Relaxed structures from a DFT study of SiH2Cl2 adsorbed on hydroxylated monoclinic ZrO2(-111), with 4.5 bridging OH per nm²

They can include metastable forms and reference structures, such as a clean host or a free molecule. Learned potentials proposed many of the starting structures, and made any amorphous part.

A slab (Cl2H14O78SiZr36), relaxed in r2SCAN+rVV10 with the first 45 atoms held:
131
Lattice="11.9703 0 0 -4.9808 11.1149 0 0 0 31" pbc="T T F"
H 0.136 2.003 5.001
H 6.455 5.707 5.001
H 0.808 9.414 5
H 7.439 2.711 5.131
H 1.79 6.416 5.131
H -3.862 10.115 5.135
O -0.314 2.757 5.399
O 6.005 6.461 5.4
O 0.357 10.167 5.4
O 7.946 3.331 5.665
O 2.297 7.037 5.664
O -3.355 10.739 5.665
O 10.665 0.424 6.316
O 5.014 4.129 6.315
O -0.636 7.834 6.316
O 4.149 0.677 6.63
O 8.146 0.699 6.563
Zr 9.684 2.355 6.648
O -1.501 4.382 6.631
O 2.496 4.404 6.561
Zr 4.033 6.059 6.648
O -3.155 8.109 6.562
O 4.819 8.087 6.63
Zr -1.617 9.764 6.647
Zr 3.741 2.632 7.046
Zr -1.91 6.337 7.046
Zr 4.411 10.042 7.046
Zr 6.226 0.108 7.101
Zr 0.575 3.813 7.1
Zr 6.894 7.518 7.101
O 1.75 2.014 7.175
O 8.07 5.719 7.178
O 2.42 9.424 7.178
Zr 0.501 0.4 7.405
Zr 6.821 4.106 7.405
Zr 1.17 7.811 7.405
O 5.89 2.14 7.743
O 0.24 5.845 7.743
O 6.559 9.55 7.743
O -0.659 2.231 8.026
O 5.661 5.936 8.027
O 0.011 9.641 8.027
O 8.57 3.07 8.241
O 2.919 6.775 8.241
O -2.731 10.48 8.24
O 3.805 3.018 8.994
O -1.851 6.729 8.976
O 4.467 10.423 8.988
O 6.684 0.189 9.324
O 1.04 3.897 9.315
O 7.345 7.61 9.309
O 0.244 0.321 9.545
O 6.556 4.018 9.545
O 0.918 7.727 9.547
Zr -0.097 5.733 9.83
Zr 6.231 9.448 9.844
Zr 5.555 2.034 9.87
O 4.245 0.464 10.009
O -1.405 4.167 9.996
O 4.913 7.877 10.018
Zr -0.28 2.345 10.168
Zr 6.043 6.04 10.158
Zr 0.39 9.747 10.179
Zr 8.619 3.556 10.255
Zr 2.978 7.269 10.272
Zr -2.68 10.972 10.26
O 9.746 1.724 10.417
O -1.557 9.139 10.421
O 4.097 5.439 10.453
Zr 8.424 0.159 10.585
Zr 2.799 3.847 10.59
Zr -2.882 7.576 10.567
O 1.781 1.883 10.892
O 8.099 5.585 10.856
O 2.458 9.277 10.9
O 7.309 1.99 11.103
O 1.645 5.694 11.088
O -3.999 9.412 11.101
O -1.139 6.576 11.412
O 5.21 10.299 11.443
O 4.543 2.877 11.484
O -0.216 2.85 12.191
O 6.109 6.563 12.18
O 0.453 10.266 12.196
O 8.995 3.657 12.38
O -2.31 11.071 12.388
O 3.342 7.356 12.473
O 8.096 0.048 12.695
O 2.492 3.791 12.702
O -3.204 7.467 12.668
Zr 1.519 1.791 13.032
Zr 7.871 5.472 13.008
Zr 2.197 9.187 13.045
O 0.881 7.607 13.126
O 6.561 3.893 13.164
Zr 1.985 5.788 13.228
O 0.27 0.196 13.27
Zr 7.746 2.092 13.312
Zr -1.101 6.984 13.346
Zr -3.506 9.516 13.32
Zr 5.257 10.702 13.378
Zr 4.608 3.262 13.485
O 5.824 1.503 13.82
O 9.837 1.536 13.776
Zr -1.359 3.547 13.784
O 0.131 5.212 13.78
Zr 5.124 7.367 13.763
O -1.469 8.942 13.773
O 6.512 8.934 13.785
Zr -0.674 10.966 13.783
O 3.324 1.754 14.094
O 4.039 5.346 14.051
O -2.324 5.456 14.094
O 4.002 9.177 14.14
O 0.406 2.612 14.746
O 6.824 6.314 14.665
O 1.044 9.956 14.752
O 8.603 3.135 14.999
O -2.633 10.562 15.02
O 2.417 6.679 15.209
H 0.946 3.186 15.307
H 6.59 5.722 15.395
H 1.539 10.431 15.427
H 1.907 0.185 15.457
H 8.117 3.8 15.501
H 2.709 4.351 15.76
Si 3.655 5.534 15.802
H 4.725 6.693 15.796
H 1.847 7.074 15.875
Cl 5.348 3.915 16.137
Cl 3.319 5.928 17.88

A slab (Cl2H14O78SiZr36), relaxed in r2SCAN+rVV10 with the first 45 atoms held:
131
Lattice="11.9703 0 0 -4.9808 11.1149 0 0 0 31" pbc="T T F"
H 0.136 2.003 5.001
H 6.455 5.707 5.001
H 0.808 9.414 5
H 7.439 2.711 5.131
H 1.79 6.416 5.131
H -3.862 10.115 5.135
O -0.314 2.757 5.399
O 6.005 6.461 5.4
O 0.357 10.167 5.4
O 7.946 3.331 5.665
O 2.297 7.037 5.664
O -3.355 10.739 5.665
O 10.665 0.424 6.316
O 5.014 4.129 6.315
O -0.636 7.834 6.316
O 4.149 0.677 6.63
O 8.146 0.699 6.563
Zr 9.684 2.355 6.648
O -1.501 4.382 6.631
O 2.496 4.404 6.561
Zr 4.033 6.059 6.648
O -3.155 8.109 6.562
O 4.819 8.087 6.63
Zr -1.617 9.764 6.647
Zr 3.741 2.632 7.046
Zr -1.91 6.337 7.046
Zr 4.411 10.042 7.046
Zr 6.226 0.108 7.101
Zr 0.575 3.813 7.1
Zr 6.894 7.518 7.101
O 1.75 2.014 7.175
O 8.07 5.719 7.178
O 2.42 9.424 7.178
Zr 0.501 0.4 7.405
Zr 6.821 4.106 7.405
Zr 1.17 7.811 7.405
O 5.89 2.14 7.743
O 0.24 5.845 7.743
O 6.559 9.55 7.743
O -0.659 2.231 8.026
O 5.661 5.936 8.027
O 0.011 9.641 8.027
O 8.57 3.07 8.241
O 2.919 6.775 8.241
O -2.731 10.48 8.24
O 3.797 3.013 8.988
O -1.845 6.723 8.994
O 4.469 10.434 8.976
O 6.676 0.2 9.31
O 1.034 3.894 9.324
O 7.36 7.602 9.315
O 0.248 0.317 9.547
O 6.564 4.026 9.545
O 0.905 7.723 9.545
Zr 5.561 2.038 9.844
Zr 6.222 9.438 9.83
Zr -0.096 5.739 9.87
O 4.243 0.467 10.018
O -1.406 4.17 10.009
O 4.914 7.872 9.996
Zr -0.279 2.337 10.179
Zr 6.04 6.05 10.169
Zr 0.392 9.745 10.158
Zr 8.621 3.562 10.26
Zr 2.968 7.261 10.255
Zr -2.673 10.974 10.272
O 9.744 1.729 10.421
O 4.095 5.429 10.417
O -1.554 9.144 10.452
Zr 8.418 0.167 10.567
Zr 2.773 3.863 10.585
Zr -2.852 7.552 10.59
O 1.788 1.867 10.9
O 8.101 5.588 10.893
O 2.448 9.29 10.855
O 7.301 2.002 11.101
O 1.658 5.694 11.103
O -4.005 9.399 11.087
O 4.54 2.889 11.443
O 5.18 10.28 11.412
O -1.107 6.583 11.484
O -0.217 2.856 12.196
O 6.103 6.555 12.191
O 0.458 10.268 12.179
O 8.991 3.661 12.389
O 3.345 7.362 12.38
O -2.309 11.061 12.473
O 8.096 0.057 12.668
O 2.445 3.753 12.694
O -3.159 7.496 12.701
Zr 1.526 1.777 13.046
Zr 7.838 5.496 13.032
Zr 2.22 9.177 13.008
O 0.211 0.197 13.124
O 0.911 7.598 13.165
Zr -3.666 9.493 13.228
Zr 7.794 2.106 13.321
O 6.589 3.901 13.27
Zr 2.095 5.797 13.312
Zr 5.219 10.689 13.346
Zr 4.586 3.292 13.378
Zr -1.043 6.967 13.484
O 5.843 1.523 13.785
O 9.831 1.532 13.774
Zr -1.344 3.556 13.783
O 0.173 5.208 13.819
O 4.187 5.24 13.775
Zr 4.96 7.252 13.784
O 6.45 8.917 13.78
Zr -0.527 11.071 13.763
O 3.332 1.767 14.139
O -2.327 5.459 14.094
O -1.612 9.05 14.051
O 3.995 9.161 14.095
O 6.726 6.318 14.746
O 1.172 10.017 14.664
O 0.374 2.546 14.751
O 8.667 3.152 15.02
O 2.954 6.838 15
O -3.236 10.384 15.207
H 7.265 6.892 15.306
H 0.867 3.015 15.431
H 0.936 9.423 15.392
H 8.226 3.89 15.457
H 2.468 7.501 15.504
H -2.943 8.054 15.757
Si -1.998 9.238 15.801
H -0.928 10.397 15.795
H -3.809 10.772 15.874
Cl -0.305 7.623 16.139
Cl -2.343 9.634 17.877

A slab (Cl2H14O78SiZr36), relaxed in r2SCAN+rVV10 with the first 45 atoms held:
131
Lattice="11.9703 0 0 -4.9808 11.1149 0 0 0 31" pbc="T T F"
H 0.136 2.003 5.001
H 6.455 5.707 5.001
H 0.808 9.414 5
H 7.439 2.711 5.131
H 1.79 6.416 5.131
H -3.862 10.115 5.135
O -0.314 2.757 5.399
O 6.005 6.461 5.4
O 0.357 10.167 5.4
O 7.946 3.331 5.665
O 2.297 7.037 5.664
O -3.355 10.739 5.665
O 10.665 0.424 6.316
O 5.014 4.129 6.315
O -0.636 7.834 6.316
O 4.149 0.677 6.63
O 8.146 0.699 6.563
Zr 9.684 2.355 6.648
O -1.501 4.382 6.631
O 2.496 4.404 6.561
Zr 4.033 6.059 6.648
O -3.155 8.109 6.562
O 4.819 8.087 6.63
Zr -1.617 9.764 6.647
Zr 3.741 2.632 7.046
Zr -1.91 6.337 7.046
Zr 4.411 10.042 7.046
Zr 6.226 0.108 7.101
Zr 0.575 3.813 7.1
Zr 6.894 7.518 7.101
O 1.75 2.014 7.175
O 8.07 5.719 7.178
O 2.42 9.424 7.178
Zr 0.501 0.4 7.405
Zr 6.821 4.106 7.405
Zr 1.17 7.811 7.405
O 5.89 2.14 7.743
O 0.24 5.845 7.743
O 6.559 9.55 7.743
O -0.659 2.231 8.026
O 5.661 5.936 8.027
O 0.011 9.641 8.027
O 8.57 3.07 8.241
O 2.919 6.775 8.241
O -2.731 10.48 8.24
O 3.795 3.017 9.001
O -1.841 6.747 8.963
O 4.461 10.428 8.987
O 6.681 0.185 9.333
O 1.042 3.896 9.315
O 7.339 7.605 9.297
O 0.258 0.341 9.546
O 6.553 4.016 9.54
O 0.919 7.72 9.55
Zr -0.085 5.728 9.832
Zr 6.223 9.454 9.834
Zr 5.548 2.032 9.867
O 4.246 0.461 10.015
O -1.413 4.161 9.961
O 4.92 7.881 10.045
Zr -0.287 2.358 10.16
Zr 8.617 3.554 10.244
Zr 6.038 6.042 10.151
Zr 0.405 9.728 10.199
Zr 2.969 7.268 10.294
Zr -2.674 10.975 10.254
O 9.741 1.734 10.431
O 4.103 5.438 10.415
O -1.548 9.129 10.437
Zr -2.888 7.572 10.536
Zr 8.406 0.152 10.601
Zr 2.807 3.873 10.614
O 8.082 5.584 10.848
O 1.787 1.915 10.924
O 2.483 9.269 10.929
O 7.298 2.005 11.115
O 1.654 5.667 11.091
O -4.006 9.411 11.077
O -1.227 6.478 11.383
O 5.228 10.342 11.42
O 4.553 2.903 11.487
O -0.209 2.925 12.191
O 6.097 6.497 12.213
O 0.476 10.31 12.19
O 8.965 3.671 12.384
O -2.32 11.035 12.359
O 3.418 7.266 12.471
O -3.199 7.484 12.649
O 8.087 0.069 12.704
O 0.819 7.607 12.708
O 2.601 3.93 12.798
Zr 1.486 1.813 13.021
Zr 7.871 5.481 12.991
Zr 2.152 9.138 13.129
O 0.282 0.229 13.257
Zr 7.747 2.095 13.32
O 6.55 3.913 13.318
Zr 1.977 5.906 13.294
Zr -1.091 7.002 13.285
Zr -3.483 9.522 13.286
Zr 5.258 10.749 13.342
Zr 4.608 3.238 13.485
Zr -0.673 10.972 13.741
O 5.795 1.506 13.765
O 9.84 1.579 13.759
Zr -1.379 3.584 13.783
O 0.141 5.292 13.833
Zr 5.167 7.446 13.766
O -1.447 8.931 13.783
O 6.538 8.977 13.756
O 3.287 1.72 13.98
O 4.048 9.217 14.001
O -2.334 5.484 14.092
O 4.177 5.396 14.523
O 0.383 2.644 14.748
O 6.872 6.362 14.666
O 2.059 7.446 14.802
O 1.004 10.018 14.752
O 8.637 3.157 15.016
O -2.643 10.546 15.01
H 1.88 0.17 15.427
H 0.895 3.176 15.365
H 8.159 3.879 15.44
H 0.898 9.323 15.411
H 7.279 6.712 15.461
H 2.713 7.534 15.51
Si 4.432 5.271 16.173
Cl 4.392 3.062 16.26
Cl 4.747 7.686 16.394
H 5.77 5.266 16.764
H 3.214 5.457 16.978

A slab (Cl2H14O78SiZr36), relaxed in r2SCAN+rVV10 with the first 45 atoms held:
131
Lattice="11.9703 0 0 -4.9808 11.1149 0 0 0 31" pbc="T T F"
H 0.136 2.003 5.001
H 6.455 5.707 5.001
H 0.808 9.414 5
H 7.439 2.711 5.131
H 1.79 6.416 5.131
H -3.862 10.115 5.135
O -0.314 2.757 5.399
O 6.005 6.461 5.4
O 0.357 10.167 5.4
O 7.946 3.331 5.665
O 2.297 7.037 5.664
O -3.355 10.739 5.665
O 10.665 0.424 6.316
O 5.014 4.129 6.315
O -0.636 7.834 6.316
O 4.149 0.677 6.63
O 8.146 0.699 6.563
Zr 9.684 2.355 6.648
O -1.501 4.382 6.631
O 2.496 4.404 6.561
Zr 4.033 6.059 6.648
O -3.155 8.109 6.562
O 4.819 8.087 6.63
Zr -1.617 9.764 6.647
Zr 3.741 2.632 7.046
Zr -1.91 6.337 7.046
Zr 4.411 10.042 7.046
Zr 6.226 0.108 7.101
Zr 0.575 3.813 7.1
Zr 6.894 7.518 7.101
O 1.75 2.014 7.175
O 8.07 5.719 7.178
O 2.42 9.424 7.178
Zr 0.501 0.4 7.405
Zr 6.821 4.106 7.405
Zr 1.17 7.811 7.405
O 5.89 2.14 7.743
O 0.24 5.845 7.743
O 6.559 9.55 7.743
O -0.659 2.231 8.026
O 5.661 5.936 8.027
O 0.011 9.641 8.027
O 8.57 3.07 8.241
O 2.919 6.775 8.241
O -2.731 10.48 8.24
O 3.805 3.01 8.992
O -1.83 6.782 8.963
O 4.461 10.431 9.002
O 6.698 0.19 9.331
O 1.038 3.884 9.3
O 7.34 7.635 9.307
O 0.256 0.327 9.538
O 6.553 4.015 9.55
O 0.915 7.728 9.544
Zr -0.096 5.728 9.84
Zr 5.571 2.023 9.855
O -1.418 4.18 9.937
Zr 6.197 9.477 9.874
O 4.245 0.462 9.985
O 4.908 7.874 10.01
Zr -0.291 2.342 10.158
Zr 8.616 3.572 10.236
Zr 6.028 6.065 10.165
Zr 0.428 9.733 10.156
Zr -2.665 10.986 10.248
Zr 2.966 7.267 10.28
O 9.741 1.749 10.402
O 4.107 5.415 10.456
Zr -2.886 7.58 10.525
O -1.532 9.154 10.501
Zr 2.771 3.846 10.575
Zr 8.46 0.134 10.657
O 8.073 5.636 10.824
O 1.783 1.863 10.909
O 2.488 9.276 10.911
O 7.32 1.985 11.119
O 1.641 5.666 11.069
O -3.989 9.431 11.11
O -1.221 6.508 11.407
O 4.514 2.845 11.472
O 5.252 10.333 11.489
O -0.155 2.975 12.136
O 0.546 10.419 12.122
O 6.146 6.647 12.227
O 8.97 3.776 12.332
O 3.349 7.277 12.385
O -2.291 11.096 12.461
O 2.464 3.79 12.7
O -3.16 7.546 12.67
O 8.077 0.031 12.784
O 0.803 7.677 12.778
Zr 7.874 5.512 12.988
Zr 1.495 1.834 13.06
O 6.535 3.914 13.126
Zr 2.27 9.107 13.114
O 0.287 0.152 13.245
Zr -3.445 9.529 13.234
Zr 7.75 2.146 13.265
Zr 2.02 5.839 13.252
Zr -1.065 7.066 13.309
O 9.819 1.681 13.414
Zr 4.552 3.329 13.403
Zr 5.238 10.84 13.541
Zr -0.473 11.078 13.632
Zr -1.355 3.658 13.697
O 0.122 5.32 13.762
Zr 4.987 7.152 13.847
O 5.827 1.587 13.853
O 4.176 9.089 13.908
O 4.022 5.3 14.007
O -1.503 9.113 13.964
O 3.315 1.758 14.118
O -2.329 5.554 14.081
O 6.703 8.887 14.357
O 6.763 6.116 14.64
O 0.265 2.596 14.698
O 1.071 10.01 14.706
O 2.224 7.368 14.767
O 8.707 3.175 14.928
H -0.061 1.898 15.298
H 0.947 9.335 15.381
H 8.304 3.863 15.466
H 2.81 7.349 15.541
O -3.418 10.003 15.518
H 6.84 6.096 15.596
Si 7.27 8.915 15.918
H -2.561 9.741 15.87
Cl 10.317 0.293 15.991
H 8.023 7.673 16.228
Cl 4.865 7.334 16.437
H 6.612 9.436 17.103

A slab (H12O78Zr36), relaxed in r2SCAN+rVV10 with the first 45 atoms held:
126
Lattice="11.9703 0 0 -4.9808 11.1149 0 0 0 27" pbc="T T F"
H 0.136 2.003 5.001
H 6.455 5.707 5.001
H 0.808 9.414 5
H 7.439 2.711 5.131
H 1.79 6.416 5.131
H -3.862 10.115 5.135
O -0.314 2.757 5.399
O 6.005 6.461 5.4
O 0.357 10.167 5.4
O 7.946 3.331 5.665
O 2.297 7.037 5.664
O -3.355 10.739 5.665
O 10.665 0.424 6.316
O 5.014 4.129 6.315
O -0.636 7.834 6.316
O 4.149 0.677 6.63
O 8.146 0.699 6.563
Zr 9.684 2.355 6.648
O -1.501 4.382 6.631
O 2.496 4.404 6.561
Zr 4.033 6.059 6.648
O -3.155 8.109 6.562
O 4.819 8.087 6.63
Zr -1.617 9.764 6.647
Zr 3.741 2.632 7.046
Zr -1.91 6.337 7.046
Zr 4.411 10.042 7.046
Zr 6.226 0.108 7.101
Zr 0.575 3.813 7.1
Zr 6.894 7.518 7.101
O 1.75 2.014 7.175
O 8.07 5.719 7.178
O 2.42 9.424 7.178
Zr 0.501 0.4 7.405
Zr 6.821 4.106 7.405
Zr 1.17 7.811 7.405
O 5.89 2.14 7.743
O 0.24 5.845 7.743
O 6.559 9.55 7.743
O -0.659 2.231 8.026
O 5.661 5.936 8.027
O 0.011 9.641 8.027
O 8.57 3.07 8.241
O 2.919 6.775 8.241
O -2.731 10.48 8.24
O 3.796 3.01 8.989
O -1.855 6.714 8.989
O 4.465 10.423 8.987
O 6.684 0.197 9.319
O 1.034 3.899 9.319
O 7.355 7.604 9.317
O 0.241 0.314 9.546
O 6.562 4.02 9.545
O 0.91 7.723 9.546
Zr 5.562 2.03 9.843
Zr -0.089 5.735 9.846
Zr 6.231 9.439 9.843
O 4.246 0.463 10.018
O -1.404 4.168 10.018
O 4.914 7.874 10.012
Zr -0.284 2.338 10.169
Zr 6.037 6.045 10.169
Zr 0.385 9.748 10.172
Zr 8.618 3.557 10.264
Zr 2.967 7.26 10.263
Zr -2.683 10.962 10.264
O 9.739 1.728 10.419
O 4.09 5.43 10.419
O -1.559 9.133 10.416
Zr 8.422 0.161 10.585
Zr 2.773 3.864 10.587
Zr -2.877 7.567 10.588
O 1.778 1.871 10.886
O 8.095 5.578 10.889
O 2.444 9.282 10.886
O 7.298 1.999 11.119
O 1.652 5.697 11.114
O -3.999 9.4 11.112
O 4.551 2.892 11.439
O -1.109 6.587 11.443
O 5.205 10.296 11.432
O -0.226 2.826 12.195
O 6.098 6.538 12.19
O 0.439 10.236 12.198
O 8.976 3.663 12.402
O 3.348 7.361 12.398
O -2.313 11.061 12.398
O 8.088 0.048 12.685
O 2.447 3.748 12.689
O -3.206 7.452 12.692
Zr 1.523 1.771 13.025
Zr 7.846 5.496 13.031
Zr 2.191 9.189 13.026
O 0.268 0.168 13.277
Zr 7.773 2.084 13.334
O 6.597 3.881 13.347
Zr 2.123 5.784 13.336
O 0.943 7.58 13.263
Zr -3.541 9.483 13.34
Zr 4.598 3.246 13.379
Zr -1.046 6.96 13.384
Zr 5.263 10.666 13.37
O 9.838 1.512 13.773
Zr -1.344 3.538 13.789
O 4.19 5.202 13.823
Zr 4.974 7.267 13.779
O -1.461 8.918 13.792
O 6.489 8.882 13.801
Zr -0.685 10.941 13.79
O 5.841 1.481 13.863
O 0.202 5.191 13.874
O 3.321 1.756 14.117
O -2.317 5.454 14.108
O 3.982 9.187 14.124
O 0.392 2.558 14.765
O 6.667 6.272 14.771
O 1.056 9.966 14.766
O 3.012 6.847 15.034
O -2.647 10.541 15.032
O 8.712 3.124 15.052
H 6.333 5.501 15.243
H 0.9 3.181 15.293
H 1.566 10.588 15.295
H 1.88 0.174 15.435
H 2.56 7.6 15.433
H 8.314 3.897 15.464
